Relaxed structures from a DFT study of Hf(NMe2)4 adsorbed on diamond(100)-(2×1), with one H on each dimer atom

They can include metastable forms and reference structures, such as a clean host or a free molecule. Learned potentials proposed many of the starting structures, and made any amorphous part.

A slab (C136H56HfN4), relaxed in r2SCAN+rVV10 with the first 64 atoms held:
197
Lattice="10.0616 0 0 0 10.0616 0 0 0 32" pbc="T T F"
H 0 0.053 5.001
H 2.515 0.054 5
H 5.031 0.055 5
H 7.546 0.054 5
H 0 2.539 5.028
H 2.516 2.54 5.028
H 5.031 2.541 5.029
H 7.546 2.54 5.028
H 0 5.085 5
H 2.516 5.085 5
H 5.031 5.085 5.001
H 7.546 5.085 5
H 0 7.57 5.028
H 2.517 7.57 5.029
H 5.031 7.57 5.028
H 7.545 7.57 5.029
C 0 0.473 6.012
C 2.515 0.473 6.011
C 5.031 0.474 6.012
C 7.546 0.473 6.011
C 0 2.096 6.029
C 2.515 2.097 6.029
C 5.031 2.097 6.03
C 7.546 2.097 6.029
C 0 5.504 6.012
C 2.515 5.504 6.012
C 5.031 5.504 6.012
C 7.546 5.504 6.012
C 0 7.127 6.03
C 2.516 7.127 6.03
C 5.031 7.127 6.029
C 7.546 7.127 6.03
C 1.258 0.11 6.818
C 3.773 0.11 6.818
C 6.288 0.11 6.818
C 8.804 0.11 6.818
C 1.258 2.446 6.843
C 3.773 2.446 6.844
C 6.289 2.446 6.844
C 8.804 2.446 6.843
C 1.258 5.141 6.818
C 3.773 5.141 6.819
C 6.288 5.141 6.819
C 8.804 5.141 6.818
C 1.258 7.477 6.843
C 3.774 7.477 6.843
C 6.288 7.477 6.843
C 8.804 7.477 6.843
C 1.258 3.808 7.638
C 3.773 3.808 7.638
C 6.289 3.808 7.638
C 8.804 3.808 7.638
C 1.258 8.839 7.638
C 3.773 8.839 7.638
C 6.288 8.839 7.638
C 8.804 8.839 7.638
C 1.258 1.258 7.823
C 3.773 1.258 7.823
C 6.288 1.258 7.823
C 8.804 1.258 7.823
C 1.258 6.289 7.823
C 3.773 6.289 7.824
C 6.288 6.289 7.824
C 8.804 6.289 7.823
C 0 3.809 8.563
C 2.516 3.809 8.563
C 5.031 3.808 8.563
C 7.546 3.809 8.563
C 0 8.839 8.563
C 2.516 8.839 8.563
C 5.031 8.839 8.564
C 7.546 8.839 8.563
C 0 1.261 8.675
C 2.516 1.261 8.675
C 5.03 1.261 8.675
C 7.546 1.261 8.675
C 0 6.292 8.674
C 2.515 6.292 8.675
C 5.03 6.292 8.676
C 7.546 6.292 8.675
C 0 2.556 9.456
C 2.516 2.556 9.456
C 5.031 2.555 9.457
C 7.546 2.555 9.456
C 0 7.587 9.456
C 2.516 7.587 9.457
C 5.031 7.587 9.457
C 7.546 7.587 9.457
C 0 0.008 9.568
C 2.516 0.008 9.569
C 5.031 0.008 9.569
C 7.546 0.008 9.569
C 0 5.039 9.568
C 2.515 5.039 9.568
C 5.031 5.039 9.569
C 7.546 5.039 9.569
C 1.258 2.558 10.307
C 3.773 2.558 10.308
C 6.288 2.558 10.308
C 8.804 2.558 10.307
C 1.258 7.59 10.307
C 3.773 7.589 10.309
C 6.289 7.589 10.309
C 8.804 7.589 10.308
C 1.258 0.009 10.494
C 3.773 0.009 10.495
C 6.288 0.008 10.495
C 8.804 0.009 10.494
C 1.258 5.04 10.493
C 3.773 5.04 10.494
C 6.289 5.04 10.494
C 8.804 5.04 10.494
C 1.258 1.37 11.289
C 3.773 1.371 11.289
C 6.288 1.371 11.29
C 8.804 1.371 11.288
C 1.258 3.707 11.312
C 3.773 3.708 11.313
C 6.289 3.707 11.312
C 8.804 3.707 11.313
C 1.258 6.403 11.286
C 3.773 6.401 11.29
C 6.289 6.402 11.289
C 8.804 6.401 11.289
C 1.258 8.738 11.313
C 3.774 8.737 11.315
C 6.289 8.737 11.315
C 8.803 8.737 11.313
C 0 1.721 12.101
C 2.515 1.721 12.102
C 5.03 1.723 12.102
C 7.547 1.723 12.101
C 0.001 3.343 12.118
C 2.515 3.344 12.119
C 5.032 3.345 12.12
C 7.546 3.344 12.118
C 0.001 6.753 12.099
C 2.513 6.751 12.1
C 5.033 6.75 12.104
C 7.546 6.751 12.104
C 0 8.375 12.118
C 2.515 8.374 12.12
C 5.031 8.373 12.123
C 7.547 8.373 12.12
H -0.001 1.28 13.104
H 2.516 1.28 13.105
H 5.025 1.283 13.105
H 7.552 1.283 13.103
H 0.005 3.759 13.13
H 2.512 3.762 13.131
H 5.035 3.766 13.131
H 7.542 3.765 13.127
H 0.006 6.313 13.102
H 2.505 6.308 13.099
H 5.042 6.308 13.105
H 7.543 6.317 13.11
H -0.001 8.794 13.131
H 2.514 8.792 13.133
H 5.034 8.787 13.138
H 7.546 8.787 13.133
H 9.123 5.072 14.575
H 6.23 0.29 14.656
H 3.622 5.063 14.71
H 3.69 6.789 15.08
H 9.908 7.406 15.322
H 7.709 4.393 15.387
H 7.699 9.661 15.355
C 8.594 5.016 15.536
C 3.748 5.792 15.525
H 3.997 9.551 15.522
C 6.677 9.971 15.586
H 5.087 3.498 16.006
N 8.218 6.324 16.017
N 5.915 8.872 16.128
H 9.264 4.499 16.242
N 5.005 5.605 16.208
H 2.885 5.669 16.201
H 6.728 0.756 16.29
C 9.368 7.173 16.253
C 4.551 9.259 16.429
Hf 6.426 6.987 16.693
H 9.062 8.127 16.701
C 5.107 4.279 16.784
H 0.023 6.706 16.946
H 3.998 8.43 16.89
H 4.511 0.046 17.129
H 6.044 4.162 17.339
H 4.284 4.069 17.483
H 7.969 5.328 18.708
N 6.671 6.98 18.723
H 5.46 8.651 19.118
C 7.461 5.986 19.418
C 6.044 7.896 19.65
H 8.236 6.452 20.046
H 6.846 5.357 20.081
H 5.366 7.377 20.346
H 6.788 8.427 20.263

A slab (C136H56HfN4), relaxed in r2SCAN+rVV10 with the first 64 atoms held:
197
Lattice="10.0616 0 0 0 10.0616 0 0 0 32" pbc="T T F"
H 0 0.053 5.001
H 2.515 0.054 5
H 5.031 0.055 5
H 7.546 0.054 5
H 0 2.539 5.028
H 2.516 2.54 5.028
H 5.031 2.541 5.029
H 7.546 2.54 5.028
H 0 5.085 5
H 2.516 5.085 5
H 5.031 5.085 5.001
H 7.546 5.085 5
H 0 7.57 5.028
H 2.517 7.57 5.029
H 5.031 7.57 5.028
H 7.545 7.57 5.029
C 0 0.473 6.012
C 2.515 0.473 6.011
C 5.031 0.474 6.012
C 7.546 0.473 6.011
C 0 2.096 6.029
C 2.515 2.097 6.029
C 5.031 2.097 6.03
C 7.546 2.097 6.029
C 0 5.504 6.012
C 2.515 5.504 6.012
C 5.031 5.504 6.012
C 7.546 5.504 6.012
C 0 7.127 6.03
C 2.516 7.127 6.03
C 5.031 7.127 6.029
C 7.546 7.127 6.03
C 1.258 0.11 6.818
C 3.773 0.11 6.818
C 6.288 0.11 6.818
C 8.804 0.11 6.818
C 1.258 2.446 6.843
C 3.773 2.446 6.844
C 6.289 2.446 6.844
C 8.804 2.446 6.843
C 1.258 5.141 6.818
C 3.773 5.141 6.819
C 6.288 5.141 6.819
C 8.804 5.141 6.818
C 1.258 7.477 6.843
C 3.774 7.477 6.843
C 6.288 7.477 6.843
C 8.804 7.477 6.843
C 1.258 3.808 7.638
C 3.773 3.808 7.638
C 6.289 3.808 7.638
C 8.804 3.808 7.638
C 1.258 8.839 7.638
C 3.773 8.839 7.638
C 6.288 8.839 7.638
C 8.804 8.839 7.638
C 1.258 1.258 7.823
C 3.773 1.258 7.823
C 6.288 1.258 7.823
C 8.804 1.258 7.823
C 1.258 6.289 7.823
C 3.773 6.289 7.824
C 6.288 6.289 7.824
C 8.804 6.289 7.823
C 0 3.809 8.563
C 2.515 3.809 8.563
C 5.031 3.809 8.563
C 7.547 3.809 8.563
C 0 8.839 8.563
C 2.516 8.839 8.563
C 5.031 8.839 8.563
C 7.546 8.839 8.563
C 0 1.261 8.675
C 2.515 1.261 8.675
C 5.031 1.261 8.675
C 7.546 1.261 8.675
C 0 6.292 8.675
C 2.515 6.292 8.675
C 5.031 6.292 8.675
C 7.546 6.292 8.675
C 0 2.556 9.457
C 2.516 2.556 9.456
C 5.031 2.556 9.457
C 7.546 2.556 9.457
C 0 7.587 9.456
C 2.516 7.587 9.456
C 5.031 7.587 9.457
C 7.546 7.586 9.457
C 0 0.008 9.568
C 2.515 0.008 9.568
C 5.031 0.008 9.568
C 7.546 0.008 9.568
C 0 5.039 9.569
C 2.516 5.039 9.569
C 5.031 5.039 9.569
C 7.546 5.039 9.569
C 1.258 2.558 10.308
C 3.773 2.558 10.308
C 6.289 2.559 10.308
C 8.804 2.558 10.309
C 1.258 7.589 10.307
C 3.773 7.589 10.308
C 6.288 7.589 10.308
C 8.804 7.589 10.308
C 1.258 0.009 10.493
C 3.773 0.009 10.493
C 6.289 0.009 10.493
C 8.804 0.009 10.494
C 1.258 5.04 10.494
C 3.773 5.04 10.495
C 6.288 5.04 10.495
C 8.804 5.04 10.495
C 1.258 1.37 11.288
C 3.773 1.371 11.288
C 6.289 1.371 11.287
C 8.804 1.371 11.29
C 1.258 3.707 11.313
C 3.773 3.706 11.314
C 6.288 3.706 11.314
C 8.804 3.707 11.315
C 1.258 6.403 11.287
C 3.773 6.402 11.29
C 6.288 6.403 11.289
C 8.803 6.402 11.29
C 1.257 8.738 11.311
C 3.773 8.738 11.312
C 6.289 8.738 11.312
C 8.804 8.738 11.313
C 0 1.721 12.102
C 2.515 1.72 12.102
C 5.032 1.72 12.1
C 7.545 1.721 12.103
C 0.001 3.343 12.118
C 2.516 3.344 12.12
C 5.031 3.343 12.121
C 7.545 3.344 12.122
C 0.001 6.753 12.101
C 2.514 6.752 12.101
C 5.031 6.753 12.105
C 7.544 6.752 12.103
C 0 8.375 12.118
C 2.514 8.376 12.118
C 5.032 8.376 12.118
C 7.546 8.374 12.119
H 0.001 1.28 13.105
H 2.514 1.275 13.102
H 5.033 1.27 13.097
H 7.544 1.278 13.105
H 0.007 3.758 13.131
H 2.517 3.764 13.133
H 5.031 3.767 13.131
H 7.538 3.765 13.135
H 0.007 6.315 13.103
H 2.513 6.309 13.102
H 5.036 6.315 13.11
H 7.536 6.309 13.103
H 0.001 8.795 13.13
H 2.51 8.8 13.127
H 5.035 8.8 13.127
H 7.545 8.795 13.131
H 9.085 4.991 14.581
H 3.77 7.814 14.72
H 3.752 2.297 14.833
H 5.491 2.343 15.121
H 8.388 6.423 15.344
H 8.334 2.713 15.388
H 6.101 8.607 15.411
C 8.718 5.399 15.534
H 3.146 6.347 15.479
C 4.518 2.411 15.614
C 3.747 7.241 15.656
N 7.643 4.601 16.071
N 5.075 6.88 16.095
H 2.267 3.77 16.222
H 9.578 5.44 16.221
H 4.418 1.549 16.295
C 8.06 3.235 16.319
N 4.38 3.668 16.31
C 5.907 8.041 16.335
H 3.227 7.863 16.404
Hf 5.782 5.089 16.729
H 6.879 7.746 16.749
H 7.254 2.655 16.788
H 8.929 3.188 16.993
C 3.089 3.782 16.956
H 5.445 8.732 17.057
H 3.011 4.721 17.517
H 2.909 2.961 17.668
N 5.884 5.325 18.758
H 4.253 6.646 18.845
H 7.553 4.081 19.048
C 4.948 6.13 19.514
C 6.845 4.68 19.626
H 5.464 6.899 20.11
H 7.429 5.415 20.202
H 4.353 5.524 20.215
H 6.359 4.013 20.355

A slab (C136H56HfN4), relaxed in r2SCAN+rVV10 with the first 64 atoms held:
197
Lattice="10.0616 0 0 0 10.0616 0 0 0 32" pbc="T T F"
H 0 0.053 5.001
H 2.515 0.054 5
H 5.031 0.055 5
H 7.546 0.054 5
H 0 2.539 5.028
H 2.516 2.54 5.028
H 5.031 2.541 5.029
H 7.546 2.54 5.028
H 0 5.085 5
H 2.516 5.085 5
H 5.031 5.085 5.001
H 7.546 5.085 5
H 0 7.57 5.028
H 2.517 7.57 5.029
H 5.031 7.57 5.028
H 7.545 7.57 5.029
C 0 0.473 6.012
C 2.515 0.473 6.011
C 5.031 0.474 6.012
C 7.546 0.473 6.011
C 0 2.096 6.029
C 2.515 2.097 6.029
C 5.031 2.097 6.03
C 7.546 2.097 6.029
C 0 5.504 6.012
C 2.515 5.504 6.012
C 5.031 5.504 6.012
C 7.546 5.504 6.012
C 0 7.127 6.03
C 2.516 7.127 6.03
C 5.031 7.127 6.029
C 7.546 7.127 6.03
C 1.258 0.11 6.818
C 3.773 0.11 6.818
C 6.288 0.11 6.818
C 8.804 0.11 6.818
C 1.258 2.446 6.843
C 3.773 2.446 6.844
C 6.289 2.446 6.844
C 8.804 2.446 6.843
C 1.258 5.141 6.818
C 3.773 5.141 6.819
C 6.288 5.141 6.819
C 8.804 5.141 6.818
C 1.258 7.477 6.843
C 3.774 7.477 6.843
C 6.288 7.477 6.843
C 8.804 7.477 6.843
C 1.258 3.808 7.638
C 3.773 3.808 7.638
C 6.289 3.808 7.638
C 8.804 3.808 7.638
C 1.258 8.839 7.638
C 3.773 8.839 7.638
C 6.288 8.839 7.638
C 8.804 8.839 7.638
C 1.258 1.258 7.823
C 3.773 1.258 7.823
C 6.288 1.258 7.823
C 8.804 1.258 7.823
C 1.258 6.289 7.823
C 3.773 6.289 7.824
C 6.288 6.289 7.824
C 8.804 6.289 7.823
C 0 3.808 8.563
C 2.516 3.809 8.563
C 5.031 3.808 8.563
C 7.546 3.809 8.563
C 0 8.84 8.563
C 2.516 8.84 8.563
C 5.03 8.84 8.563
C 7.546 8.84 8.563
C 0 1.261 8.675
C 2.515 1.261 8.675
C 5.03 1.261 8.675
C 7.546 1.261 8.675
C 0 6.292 8.675
C 2.515 6.292 8.675
C 5.03 6.292 8.675
C 7.546 6.292 8.675
C 0 2.556 9.457
C 2.515 2.556 9.457
C 5.03 2.555 9.457
C 7.546 2.556 9.456
C 0 7.587 9.456
C 2.515 7.587 9.457
C 5.03 7.587 9.457
C 7.546 7.587 9.456
C 0 0.009 9.569
C 2.515 0.009 9.569
C 5.03 0.009 9.569
C 7.546 0.009 9.569
C 0 5.039 9.568
C 2.515 5.039 9.568
C 5.031 5.039 9.569
C 7.546 5.039 9.568
C 1.258 2.559 10.308
C 3.773 2.559 10.309
C 6.289 2.558 10.307
C 8.804 2.559 10.308
C 1.258 7.589 10.307
C 3.773 7.589 10.309
C 6.288 7.59 10.307
C 8.804 7.589 10.308
C 1.258 0.009 10.495
C 3.773 0.009 10.495
C 6.288 0.009 10.494
C 8.804 0.009 10.495
C 1.258 5.04 10.493
C 3.773 5.04 10.494
C 6.288 5.04 10.493
C 8.804 5.04 10.494
C 1.257 1.372 11.291
C 3.773 1.372 11.291
C 6.289 1.372 11.289
C 8.804 1.372 11.29
C 1.257 3.707 11.312
C 3.773 3.708 11.314
C 6.289 3.707 11.311
C 8.804 3.708 11.313
C 1.258 6.401 11.287
C 3.773 6.402 11.29
C 6.288 6.402 11.287
C 8.804 6.401 11.288
C 1.258 8.738 11.313
C 3.773 8.738 11.314
C 6.288 8.738 11.313
C 8.804 8.738 11.313
C 0 1.724 12.104
C 2.514 1.723 12.105
C 5.032 1.722 12.102
C 7.546 1.723 12.103
C 0 3.346 12.121
C 2.514 3.346 12.12
C 5.032 3.346 12.118
C 7.545 3.345 12.118
C 0.001 6.752 12.099
C 2.515 6.751 12.102
C 5.031 6.752 12.102
C 7.545 6.753 12.1
C 0.001 8.373 12.118
C 2.515 8.375 12.12
C 5.031 8.375 12.12
C 7.545 8.374 12.118
H 0 1.29 13.108
H 2.51 1.287 13.111
H 5.036 1.278 13.104
H 7.546 1.286 13.107
H 0.004 3.761 13.135
H 2.506 3.766 13.13
H 5.037 3.77 13.127
H 7.544 3.765 13.127
H 0.007 6.309 13.1
H 2.513 6.308 13.104
H 5.032 6.31 13.105
H 7.538 6.313 13.102
H 0.002 8.789 13.129
H 2.514 8.795 13.133
H 5.031 8.795 13.132
H 7.543 8.791 13.131
H 8.774 5.458 14.601
H 8.78 10.017 14.691
H 4.02 2.498 14.772
H 0.431 0.009 15.114
H 3.318 3.985 15.419
H 8.104 4.017 15.373
H 1.018 6.263 15.399
C 9.483 0.073 15.529
C 8.713 4.907 15.549
H 3.166 0.289 15.644
C 3.616 2.966 15.68
H 7.186 1.426 15.944
N 10.019 4.538 16.039
N 9.285 1.328 16.213
N 2.494 2.224 16.204
H 9.335 9.268 16.195
H 8.178 5.555 16.263
C 0.787 5.693 16.312
H 4.439 3.028 16.41
C 2.858 0.86 16.535
C 7.942 1.435 16.746
Hf 0.602 2.741 16.728
H 1.742 5.391 16.759
H 2.011 0.324 16.984
H 0.304 6.385 17.02
H 3.687 0.82 17.257
H 7.813 2.37 17.303
H 7.703 0.609 17.434
H 8.919 4.224 18.69
N 0.563 2.997 18.757
H 2.279 1.87 19.201
C 9.585 3.755 19.42
C 1.488 2.427 19.71
H 10.006 4.559 20.044
H 8.969 3.124 20.08
H 1.973 3.205 20.32
H 0.988 1.737 20.409
